Relaxed surfaces of Ta5N8K2 (P2/m)

Miller indices refer to the conventional cell with roughly a = 5.4 Å, b = 3.1 Å, c = 11.4 Å, beta = 100.2°. A slab's termination, or an adsorbate's site, needn't be the most stable one. Unless it was free, the lattice is the bulk crystal's, which may come from another functional.

A (001) slab (2 K, 8 N and 5 Ta atoms), relaxed in r2SCAN with the first 5 atoms held:
15
Lattice="3.1147 0 0 0 5.392 0 0 0 24.7663" pbc="T T F"
Ta 0 0 11.343
N 1.557 4.471 12.56
N 0 1.64 12.666
Ta 0 3.427 13.657
Ta 1.557 0.812 13.955
N 0 0.273 7.842
N 1.557 2.821 7.938
Ta 1.557 4.699 8.595
Ta 0 2.053 8.939
N 0 3.869 9.96
N 1.557 0.935 10.11
N 1.557 2.619 14.913
N 0 5.293 14.957
K 1.557 4.369 16.842
K 0 1.726 16.884
